Relaxed structures from a DFT study of Ti at the coincidence interface of Mo(110) with Ru(0001)

They can include metastable forms and reference structures, such as a clean host or a free molecule. Learned potentials proposed many of the starting structures, and made any amorphous part.

A slab (Mo90Ru64Ti), relaxed in r2SCAN with the first 31 atoms held:
155
Lattice="-5.4571 -7.7175 0 11.8238 -2.5725 0 0 0 32.57" pbc="T T F"
Ru -0.761 -8.306 12.695
Ru -5.352 -7.652 12.705
Ru 6.519 -7.525 12.748
Ru 1.785 -7.045 12.729
Ru 4.373 -6.079 12.733
Ru -0.421 -5.485 12.729
Ru 6.843 -4.699 12.705
Ru 9.372 -3.754 12.748
Ru 4.515 -3.25 12.744
Ru -0.373 -2.723 12.733
Ru 2.247 -1.647 12.744
Ru 4.053 -8.742 12.829
Ru -2.884 -6.584 12.793
Ru 9.047 -6.485 12.829
Ru 7.027 -2.016 12.793
Ru 2.083 -4.283 12.865
Mo -3.232 -7.916 15
Mo 2.268 -7.928 15.035
Mo 4.991 -7.882 15.046
Mo 7.729 -7.918 15.009
Mo -0.414 -7.815 15.035
Mo 1.317 -5.367 15.029
Mo 6.769 -5.432 15.014
Mo -1.415 -5.324 15.035
Mo 4.04 -5.251 15.029
Mo 9.545 -5.314 15.046
Mo 0.519 -2.761 15.029
Mo 5.887 -2.788 15
Mo 11.263 -2.821 15.014
Mo 3.182 -2.73 15.032
Mo 8.598 -2.745 15.009
Ti 6.621 -7.583 4.799
Ru -3.556 -5.181 6.444
Ru 5.597 -8.936 6.461
Ru 0.9 -8.379 6.504
Ru -3.872 -7.914 6.49
Ru 3.375 -7.26 6.501
Ru -1.375 -6.766 6.504
Ru 5.848 -6.052 6.466
Ru 1.122 -5.652 6.506
Ru 8.402 -4.994 6.497
Ru 3.641 -4.541 6.499
Ru -1.156 -4.061 6.508
Ru 6.119 -3.412 6.501
Ru 1.324 -2.903 6.496
Ru 8.626 -2.283 6.499
Ru 3.834 -1.793 6.502
Ru -0.924 -1.308 6.515
Ru -0.695 -8.229 8.515
Ru 6.579 -7.57 8.539
Ru 1.791 -7.083 8.526
Ru -2.965 -6.611 8.546
Ru 4.286 -5.985 8.546
Ru -0.456 -5.483 8.527
Ru 6.836 -4.827 8.526
Ru 2.036 -4.342 8.528
Ru 9.319 -3.705 8.537
Ru 4.53 -3.244 8.52
Ru -0.24 -2.759 8.534
Ru 7.041 -2.091 8.533
Ru 2.249 -1.639 8.518
Ru 0.017 -0.006 8.528
Ru 4.054 -8.691 8.56
Ru 9.07 -6.441 8.558
Ru 5.649 -8.852 10.631
Ru 0.875 -8.368 10.637
Ru -3.836 -7.895 10.618
Ru 8.153 -7.75 10.621
Ru -1.361 -6.781 10.633
Ru 5.909 -6.098 10.623
Ru 1.144 -5.613 10.609
Ru 8.412 -5.014 10.648
Ru 3.625 -4.546 10.638
Ru -1.164 -4.062 10.64
Ru 6.111 -3.356 10.6
Ru 1.32 -2.92 10.641
Ru 8.618 -2.294 10.628
Ru 3.821 -1.827 10.597
Ru -0.906 -1.281 10.629
Ru 3.375 -7.278 10.655
Mo 6.791 -9.203 17.246
Mo -2.303 -6.62 17.243
Mo 7.699 -4.056 17.245
Mo 4.982 -4.045 17.247
Mo 1.342 -1.47 17.248
Mo 4.076 -1.465 17.246
Mo 6.798 -1.479 17.244
Mo 4.066 -9.2 17.252
Mo 0.434 -6.616 17.275
Mo 3.156 -6.614 17.259
Mo 5.886 -6.626 17.256
Mo 8.61 -6.625 17.253
Mo 10.43 -4.053 17.254
Mo -0.472 -4.048 17.258
Mo 2.252 -4.042 17.262
Mo -3.209 -7.908 19.474
Mo -0.479 -7.905 19.468
Mo 2.252 -7.911 19.474
Mo 4.977 -7.907 19.474
Mo 7.705 -7.911 19.471
Mo -1.394 -5.333 19.473
Mo 1.339 -5.335 19.479
Mo 4.069 -5.332 19.471
Mo 6.794 -5.34 19.468
Mo 9.525 -5.334 19.474
Mo 0.432 -2.761 19.472
Mo 3.161 -2.758 19.472
Mo 5.887 -2.763 19.474
Mo 8.612 -2.765 19.47
Mo 11.34 -2.766 19.468
Mo 1.337 -9.194 21.7
Mo 4.069 -9.194 21.702
Mo 6.796 -9.193 21.703
Mo -2.298 -6.623 21.7
Mo 0.429 -6.621 21.702
Mo 3.158 -6.622 21.705
Mo 5.886 -6.621 21.701
Mo 8.614 -6.621 21.703
Mo 10.435 -4.05 21.701
Mo -0.48 -4.049 21.705
Mo 2.249 -4.049 21.703
Mo 4.98 -4.049 21.701
Mo 7.707 -4.049 21.703
Mo 1.338 -1.474 21.701
Mo 4.067 -1.477 21.705
Mo -3.209 -7.907 23.945
Mo -0.48 -7.909 23.945
Mo 2.249 -7.908 23.945
Mo 4.977 -7.909 23.946
Mo 7.706 -7.908 23.943
Mo -1.39 -5.335 23.945
Mo 1.34 -5.334 23.946
Mo 4.067 -5.335 23.946
Mo 6.797 -5.335 23.946
Mo 9.524 -5.336 23.945
Mo 0.43 -2.763 23.946
Mo 3.158 -2.763 23.943
Mo 5.887 -2.762 23.946
Mo 8.615 -2.763 23.944
Mo 11.344 -2.762 23.946
Mo 1.34 -9.194 26.067
Mo 4.069 -9.193 26.069
Mo 6.795 -9.193 26.068
Mo -2.299 -6.621 26.067
Mo 0.43 -6.621 26.069
Mo 3.158 -6.621 26.066
Mo 5.888 -6.622 26.068
Mo 8.616 -6.621 26.069
Mo 2.247 -4.051 26.07
Mo -0.48 -4.049 26.067
Mo 4.976 -4.049 26.067
Mo 7.706 -4.05 26.067
Mo 10.433 -4.048 26.067
Mo 1.34 -1.478 26.067
Mo 4.068 -1.476 26.067
